Relaxed crystal structures

La5Bi2O12 (C2/m), relaxed in r2SCAN+rVV10:
{"group": "C2/m", "cell": {"a": 13.147, "b": 6.387, "c": 7.822, "beta": 107.35}, "sites": [["La", "2a", 0, 0, 0], ["La", "4i", 0.2999, 0, 0.1351], ["La", "4i", 0.3033, 0, 0.6707], ["Bi", "4h", 0, 0.2453, 0.5], ["O", "4i", 0.0012, 0, 0.6884], ["O", "4i", 0.4988, 0, 0.6884], ["O", "8j", 0.1549, 0.2477, 0.0752], ["O", "8j", 0.1678, 0.2696, 0.5849]]}

Cs3Bi2Ta3O12 (R-3m), relaxed in r2SCAN+rVV10:
{"group": "R-3m", "cell": {"a": 7.465, "c": 24.997}, "sites": [["Cs", "3a", 0, 0, 0], ["Cs", "6c", 0, 0, 0.4325], ["Bi", "6c", 0, 0, 0.2842], ["Ta", "9d", 0.5, 0, 0.5], ["O", "18h", 0.1924, 0.8076, 0.9134], ["O", "18h", 0.1247, 0.8753, 0.1574]]}

Cs3Bi2Ta3O12 (C2/m), relaxed in r2SCAN+rVV10:
{"group": "C2/m", "cell": {"a": 12.944, "b": 7.46, "c": 9.164, "beta": 115.05}, "sites": [["Cs", "2d", 0, 0.5, 0.5], ["Cs", "4i", 0.0551, 0, 0.2035], ["Bi", "4i", 0.7729, 0, 0.3541], ["Ta", "2b", 0, 0.5, 0], ["Ta", "4e", 0.25, 0.25, 0], ["O", "4i", 0.5984, 0, 0.2407], ["O", "8j", 0.8103, 0.2104, 0.2411], ["O", "4i", 0.7831, 0, 0.9717], ["O", "8j", 0.5961, 0.1868, 0.9722]]}

Cs3Bi2Ta3O12 (C2/m), relaxed in r2SCAN+rVV10:
{"group": "C2/m", "cell": {"a": 12.949, "b": 7.478, "c": 9.81, "beta": 123.72}, "sites": [["Cs", "2a", 0, 0, 0], ["Cs", "4i", 0.4054, 0, 0.2918], ["Bi", "4i", 0.3178, 0, 0.8608], ["Ta", "2c", 0, 0, 0.5], ["Ta", "4f", 0.25, 0.25, 0.5], ["O", "4i", 0.1287, 0, 0.7451], ["O", "4i", 0.2778, 0, 0.4696], ["O", "8j", 0.0924, 0.1874, 0.4716], ["O", "8j", 0.1611, 0.2899, 0.2556]]}

Cs2RbBi2Ta3O12 (C2/m), relaxed in r2SCAN+rVV10:
{"group": "C2/m", "cell": {"a": 12.998, "b": 7.462, "c": 9.792, "beta": 125.82}, "sites": [["Rb", "2a", 0, 0, 0], ["Cs", "4i", 0.393, 0, 0.2867], ["Bi", "4i", 0.3283, 0, 0.8695], ["Ta", "2c", 0, 0, 0.5], ["Ta", "4f", 0.25, 0.25, 0.5], ["O", "4i", 0.1359, 0, 0.7517], ["O", "4i", 0.2777, 0, 0.4713], ["O", "8j", 0.092, 0.1874, 0.4715], ["O", "8j", 0.1539, 0.2866, 0.2481]]}

Cs2RbBi2Ta3O12 (Cm), relaxed in r2SCAN+rVV10:
{"group": "Cm", "cell": {"a": 12.993, "b": 7.467, "c": 9.981, "beta": 125.2}, "sites": [["Cs", "2a", 0, 0, 0], ["Cs", "2a", 0.2084, 0, 0.4229], ["Rb", "2a", 0.6087, 0, 0.8302], ["Bi", "2a", 0.2777, 0, 0.8474], ["Bi", "2a", 0.9308, 0, 0.5729], ["Ta", "2a", 0.6056, 0, 0.2108], ["Ta", "4b", 0.3573, 0.2485, 0.2145], ["O", "2a", 0.3264, 0, 0.241], ["O", "2a", 0.469, 0, 0.9627], ["O", "2a", 0.7394, 0, 0.4504], ["O", "2a", 0.8797, 0, 0.1788], ["O", "4b", 0.0129, 0.3116, 0.2369], ["O", "4b", 0.1942, 0.3147, 0.1738], ["O", "4b", 0.2625, 0.2083, 0.9678], ["O", "4b", 0.4471, 0.2893, 0.4553]]}

Cs2RbBi2Ta3O12 (Cm), relaxed in r2SCAN+rVV10:
{"group": "Cm", "cell": {"a": 13.043, "b": 7.471, "c": 8.356, "beta": 108.59}, "sites": [["Cs", "2a", 0, 0, 0], ["Cs", "2a", 0.0478, 0, 0.4357], ["Rb", "2a", 0.4403, 0, 0.605], ["Bi", "2a", 0.2723, 0, 0.8566], ["Bi", "2a", 0.7584, 0, 0.6064], ["Ta", "2a", 0.5194, 0, 0.2197], ["Ta", "4b", 0.2695, 0.2507, 0.2301], ["O", "2a", 0.2374, 0, 0.2717], ["O", "2a", 0.4373, 0, 0.9727], ["O", "2a", 0.5982, 0, 0.4726], ["O", "2a", 0.8056, 0, 0.2025], ["O", "4b", 0.1165, 0.3114, 0.1976], ["O", "4b", 0.2276, 0.2045, 0.9821], ["O", "4b", 0.3072, 0.2941, 0.4834], ["O", "4b", 0.4198, 0.1823, 0.262]]}

Cs2RbBi2Ta3O12 (P21/m), relaxed in r2SCAN+rVV10:
{"group": "P2_1/m", "cell": {"a": 13.072, "b": 7.474, "c": 8.287, "beta": 108.64}, "sites": [["Cs", "2e", 0.2576, 0.25, 0.2405], ["Cs", "2e", 0.2179, 0.25, 0.8], ["Rb", "2e", 0.6749, 0.25, 0.3785], ["Bi", "2e", 0.988, 0.25, 0.3772], ["Bi", "2e", 0.5023, 0.25, 0.6212], ["Ta", "2e", 0.7498, 0.25, -0.0139], ["Ta", "2a", 0, 0, 0], ["Ta", "2b", 0.5, 0, 0], ["O", "2e", 0.8279, 0.25, 0.2391], ["O", "2e", 0.6666, 0.25, 0.7359], ["O", "2e", 0.0355, 0.25, 0.9692], ["O", "2e", 0.4682, 0.25, 0.0401], ["O", "4f", 0.0352, 0.4548, 0.2512], ["O", "4f", 0.4552, 0.4542, 0.7461], ["O", "4f", 0.8469, 0.4376, 0.961], ["O", "4f", 0.6497, 0.4327, 0.0259]]}

Cs2Bi2Ta2WO12 (C2/m), relaxed in r2SCAN+rVV10:
{"group": "C2/m", "cell": {"a": 12.821, "b": 7.377, "c": 6.766, "beta": 94.47}, "sites": [["Cs", "4i", 0.0155, 0, 0.2495], ["Bi", "4i", 0.6819, 0, 0.4634], ["W", "2b", 0, 0.5, 0], ["Ta", "4e", 0.25, 0.25, 0], ["O", "4i", 0.5395, 0, 0.2792], ["O", "8j", 0.7481, 0.2009, 0.2895], ["O", "4i", 0.7916, 0, 0.9521], ["O", "8j", 0.6004, 0.184, 0.961]]}

Cs3Bi2Ta3O12 (P21/m), relaxed in r2SCAN+rVV10:
{"group": "P2_1/m", "cell": {"a": 12.974, "b": 7.466, "c": 8.985, "beta": 112.54}, "sites": [["Cs", "2e", 0.2877, 0.25, 0.2107], ["Cs", "2e", 0.1991, 0.25, 0.7987], ["Cs", "2e", 0.7081, 0.25, 0.4278], ["Bi", "2e", 1.0143, 0.25, 0.3568], ["Bi", "2e", 0.4919, 0.25, 0.6447], ["Ta", "2e", 0.7516, 0.25, 1.0006], ["Ta", "2a", 0, 0, 0], ["Ta", "2b", 0.5, 0, 0], ["O", "2e", 0.8442, 0.25, 0.2404], ["O", "2e", 0.6612, 0.25, 0.7611], ["O", "2e", 0.0327, 0.25, 0.9695], ["O", "2e", 0.4659, 0.25, 0.0305], ["O", "4f", 0.054, 0.4573, 0.2398], ["O", "4f", 0.451, 0.4583, 0.7595], ["O", "4f", 0.8469, 0.4388, 0.9746], ["O", "4f", 0.6536, 0.4339, 0.0344]]}

Cs2RbBi2Ta3O12 (P21/m), relaxed in r2SCAN+rVV10:
{"group": "P2_1/m", "cell": {"a": 12.892, "b": 7.471, "c": 9.708, "beta": 124.47}, "sites": [["Cs", "2e", 0.3673, 0.25, 0.2262], ["Rb", "2e", 0.1722, 0.25, 0.8159], ["Cs", "2e", 0.7479, 0.25, 0.5642], ["Bi", "2e", 0.0494, 0.25, 0.361], ["Bi", "2e", 0.4043, 0.25, 0.6254], ["Ta", "2e", 0.737, 0.25, -0.0289], ["Ta", "2a", 0, 0, 0], ["Ta", "2b", 0.5, 0, 0], ["O", "2e", 0.859, 0.25, 0.218], ["O", "2e", 0.5945, 0.25, 0.7215], ["O", "2e", 0.034, 0.25, 0.9749], ["O", "2e", 0.4795, 0.25, 0.0376], ["O", "4f", 0.0704, 0.4599, 0.2435], ["O", "4f", 0.3903, 0.459, 0.7502], ["O", "4f", 0.8307, 0.4323, 0.9365], ["O", "4f", 0.6479, 0.4435, -0.0009]]}

Cs2RbBi2Ta3O12 (Cm), relaxed in r2SCAN+rVV10:
{"group": "Cm", "cell": {"a": 9.701, "b": 16.531, "c": 4.001, "beta": 88.73}, "sites": [["Rb", "2a", 0.643, 0, 0.5577], ["Cs", "4b", 0.6904, 0.2996, 0.5424], ["Bi", "4b", 0.4941, 0.1582, 0.2021], ["Ta", "2a", 0.2272, 0, -0.0214], ["Ta", "4b", 0.8882, 0.1156, 0.0123], ["O", "2a", 0.2415, 0, 0.4417], ["O", "4b", 0.8817, 0.1219, 0.4791], ["O", "2a", 0.8417, 0, 0.9967], ["O", "4b", 0.0827, 0.0829, 0.97], ["O", "4b", 0.3766, 0.0863, 0.9007], ["O", "4b", 0.6832, 0.1402, 0.9581], ["O", "4b", 0.9422, 0.2343, 0.9609]]}
